Relaxed surfaces of Fe5Al6 (I4/mmm)

Miller indices refer to the conventional cell with roughly a = 2.9 Å, c = 32.3 Å. A slab's termination, or an adsorbate's site, needn't be the most stable one. Unless it was free, the lattice is the bulk crystal's, which may come from another functional.

A (001) slab (12 Al and 10 Fe atoms), relaxed in r2SCAN:
22
Lattice="4.2193 0 0 0 4.2212 0 0 0 27.7213" pbc="T T F"
Al 0 0 7.074
Al 2.11 2.111 7.074
Fe 2.11 0 8.289
Fe 0 2.111 8.289
Al 0 0 9.725
Al 2.11 2.111 9.725
Fe 2.11 0 11.187
Fe 0 2.111 11.187
Al 0 0 12.474
Al 2.11 2.111 12.474
Fe 2.11 0 13.861
Fe 0 2.111 13.861
Al 0 0 15.248
Al 2.11 2.111 15.248
Fe 2.11 0 16.535
Fe 0 2.111 16.535
Al 0 0 17.996
Al 2.11 2.111 17.996
Fe 2.11 0 19.432
Fe 0 2.111 19.432
Al 0 0 20.647
Al 2.11 2.111 20.647
